Relaxed structures: Al0.5Ga0.5Sb/Al0.375Ga0.625Sb on InP0.6875Sb0.3125(001)

Each layer is strained to the substrate's lattice, and an alloy is one quasirandom cell.

A superlattice of the two layers (Al21Ga27Sb48), relaxed in r2SCAN:
96
Lattice="8.6069 0 0 0 8.6069 0 0 0 37.0835" pbc="T T T"
Ga 4.306 4.311 0.765
Ga 8.605 4.311 0.759
Ga 4.306 8.6 0.764
Al 8.604 8.6 0.768
Sb 2.151 4.306 2.298
Sb 6.456 4.311 2.305
Sb 2.161 8.605 2.31
Sb 6.445 8.597 2.317
Al 2.156 2.156 3.858
Al 6.45 2.155 3.862
Ga 6.447 6.449 3.857
Al 2.155 6.451 3.858
Sb 0 2.151 5.412
Sb 4.302 2.16 5.424
Sb 4.311 6.447 5.413
Sb 8.596 6.457 5.4
Ga 4.308 4.309 6.965
Al 8.602 4.309 6.961
Al 4.308 8.603 6.97
Al 8.601 8.602 6.967
Sb 6.455 0.001 8.531
Sb 2.16 4.313 8.505
Sb 6.446 4.304 8.517
Sb 2.151 8.597 8.518
Al 2.155 2.156 10.059
Ga 6.448 2.159 10.064
Ga 2.157 6.448 10.06
Ga 6.449 6.45 10.062
Sb 4.311 2.152 11.613
Sb 8.597 2.162 11.601
Sb -0.001 6.446 11.591
Sb 4.303 6.456 11.604
Ga 4.308 4.308 13.143
Ga 8.602 4.308 13.141
Ga 4.308 8.604 13.146
Al 8.601 8.604 13.141
Sb 2.158 0.002 14.684
Sb 2.153 4.302 14.673
Sb 6.453 4.311 14.686
Sb 6.447 8.598 14.697
Al 2.156 2.156 16.237
Al 6.451 2.155 16.242
Ga 6.448 6.449 16.235
Al 2.155 6.451 16.228
Sb 0.001 2.157 17.789
Sb 4.303 2.155 17.801
Sb 8.6 6.449 17.771
Sb 4.308 6.453 17.784
Ga 4.306 4.312 19.331
Ga 8.605 4.312 19.324
Ga 4.306 8.6 19.331
Al 8.605 8.598 19.331
Sb 2.152 4.311 20.862
Sb 6.457 4.308 20.866
Sb 2.162 8.596 20.875
Sb 6.446 8.599 20.879
Al 2.158 2.155 22.417
Al 6.451 2.155 22.42
Ga 2.159 6.448 22.413
Ga 6.449 6.448 22.413
Sb 0.001 6.457 23.948
Sb 0.002 2.151 23.965
Sb 4.304 2.162 23.978
Sb 4.304 6.447 23.962
Al 0.001 4.308 25.509
Ga 4.304 4.31 25.516
Al 0.001 8.603 25.516
Al 4.304 8.605 25.52
Sb 2.161 4.307 27.058
Sb 6.447 4.306 27.058
Sb 2.152 8.605 27.072
Sb 6.456 8.605 27.072
Ga 2.158 2.159 28.603
Ga 6.45 2.159 28.603
Ga 2.159 6.449 28.603
Ga 6.45 6.449 28.603
Sb 0.001 2.161 30.134
Sb 4.304 2.152 30.146
Sb 0.001 6.446 30.127
Sb 4.304 6.456 30.141
Ga 0.001 4.309 31.673
Ga 4.304 4.309 31.676
Al 0.001 8.601 31.676
Ga 4.304 8.603 31.68
Sb 2.154 4.308 33.211
Sb 6.455 4.308 33.21
Sb 2.16 8.6 33.224
Sb 6.449 8.599 33.223
Al 2.156 2.155 34.768
Al 6.451 2.155 34.765
Ga 2.158 6.447 34.759
Ga 6.45 6.447 34.758
Sb 4.306 2.156 36.323
Sb 8.604 2.156 36.312
Sb 0 6.449 36.29
Sb 4.304 6.452 36.302
